Relaxed structures from a DFT study of Si substituting for Al at the coincidence interface of Al3Sc(111) with Ta-terminated WC-type TaN(0001)

They can include metastable forms and reference structures, such as a clean host or a free molecule. Learned potentials proposed many of the starting structures, and made any amorphous part.

A slab (Al53N36Sc18SiTa48), relaxed in r2SCAN with the first 36 atoms held:
156
Lattice="8.6688 5.0049 0 -8.6688 5.0049 0 0 0 36.1" pbc="T T F"
N -0.005 0.007 13.74
N -4.333 2.506 13.737
N -1.443 2.498 13.74
N 1.446 2.506 13.737
N -5.771 5.012 13.74
N -2.895 5.012 13.74
N 0.008 5.012 13.74
N 2.885 5.012 13.74
N 5.788 5.012 13.74
N -4.333 7.503 13.74
N -1.443 7.511 13.737
N 1.446 7.503 13.74
Ta -1.443 0.837 15.244
Ta 1.446 0.835 15.197
Ta -5.78 3.341 15.197
Ta -2.886 3.341 15.197
Ta -0.001 3.341 15.197
Ta 2.894 3.341 15.197
Ta 5.779 3.341 15.197
Ta -4.333 5.842 15.244
Ta -1.443 5.84 15.197
Ta 1.447 5.842 15.244
Ta 4.336 5.84 15.197
Ta 0.004 8.346 15.197
Al -1.443 2.571 17.52
Al 4.336 2.571 17.52
Al -8.611 4.976 17.52
Al -5.834 4.976 17.52
Al -2.831 4.976 17.52
Al -0.055 4.976 17.52
Al 2.948 4.976 17.52
Al 5.724 4.976 17.52
Al 1.446 7.576 17.52
Sc -4.333 2.506 17.713
Sc 1.446 2.506 17.713
Sc -1.443 7.511 17.713
Ta -1.444 0.838 6.499
Ta 1.446 0.838 6.499
Ta -5.778 3.34 6.499
Ta -2.888 3.34 6.499
Ta 0.001 3.34 6.499
Ta 2.891 3.34 6.499
Ta 5.78 3.34 6.499
Ta -4.333 5.843 6.499
Ta -1.444 5.843 6.499
Ta 1.446 5.843 6.499
Ta 4.336 5.843 6.499
Ta 0.001 8.345 6.499
N 0.001 0.004 7.973
N -4.333 2.506 7.973
N -1.443 2.506 7.973
N 1.446 2.506 7.973
N 4.336 2.506 7.973
N -5.778 5.009 7.973
N -2.888 5.009 7.973
N 0.001 5.009 7.973
N 2.891 5.009 7.973
N 5.781 5.009 7.973
N -1.443 7.511 7.973
N 1.446 7.511 7.973
Ta -1.443 0.838 9.397
Ta 1.446 0.838 9.396
Ta -5.778 3.34 9.396
Ta -2.888 3.34 9.396
Ta 0.001 3.34 9.396
Ta 2.891 3.34 9.396
Ta 5.781 3.34 9.396
Ta -4.333 5.843 9.397
Ta -1.444 5.843 9.396
Ta 1.446 5.843 9.397
Ta 4.336 5.843 9.396
Ta 0.001 8.345 9.396
N 0 0.004 10.852
N -4.333 2.506 10.851
N -1.443 2.505 10.851
N 1.446 2.506 10.851
N 4.336 2.505 10.851
N -5.777 5.009 10.852
N -2.889 5.009 10.852
N 0.002 5.009 10.851
N 2.89 5.009 10.852
N 5.782 5.009 10.851
N -1.443 7.511 10.851
N 1.446 7.51 10.851
Ta -1.443 0.838 12.307
Ta 1.446 0.838 12.301
Ta -5.778 3.34 12.302
Ta -2.888 3.34 12.302
Ta 0.001 3.34 12.302
Ta 2.891 3.34 12.302
Ta 5.781 3.34 12.302
Ta -4.333 5.843 12.307
Ta -1.444 5.843 12.301
Ta 1.446 5.843 12.307
Ta 4.336 5.843 12.301
Ta 0.001 8.345 12.301
Sc -1.443 0.837 19.962
Al -5.796 3.352 20.002
Al -2.87 3.352 20
Al -0.015 3.35 20.004
Al 2.906 3.351 20.005
Al 5.762 3.35 20.003
Al -7.224 5.822 20.003
Sc -4.334 5.843 19.963
Al -1.443 5.819 19.999
Sc 1.447 5.842 19.962
Al 4.335 5.819 19.999
Al 0.02 8.358 20.001
Sc -1.446 4.177 22.347
Al -2.886 1.671 22.368
Al -0.001 1.673 22.374
Al 2.885 1.676 22.382
Sc -7.224 4.175 22.351
Al -4.337 4.182 22.368
Al 1.445 4.176 22.373
Sc 4.336 4.176 22.351
Al 7.226 4.185 22.371
Al -2.897 6.677 22.369
Al 0.004 6.676 22.368
Al 2.883 6.672 22.372
Al 0.002 0.007 24.732
Sc -4.337 2.508 24.733
Al -1.455 2.516 24.715
Al 4.331 2.516 24.735
Al -5.785 5.012 24.732
Al -2.893 5.014 24.72
Al -0.01 5.016 24.714
Al 2.891 5.01 24.733
Al 5.783 5.015 24.735
Sc -1.445 7.518 24.734
Al 1.444 7.51 24.738
Sc 1.421 2.523 24.79
Sc -1.406 0.905 27.07
Al -2.941 3.331 27.099
Si 0.055 3.313 27.107
Sc -4.326 5.843 27.065
Sc 1.409 5.782 27.069
Al -1.458 5.9 27.095
Al 4.335 5.873 27.134
Al -0.018 8.337 27.137
Al 2.904 8.313 27.135
Al -2.851 8.355 27.135
Al 1.465 0.862 27.151
Al 2.885 3.318 27.155
Sc -1.387 4.152 29.287
Sc -7.209 4.172 29.425
Sc 4.353 4.178 29.425
Al -2.897 1.692 29.567
Al 0.06 1.677 29.619
Al 2.894 1.679 29.607
Al -4.306 4.137 29.57
Al 1.479 4.134 29.615
Al -2.836 6.686 29.577
Al -0.012 6.686 29.566
Al 2.924 6.685 29.596
Al -1.427 9.16 29.591
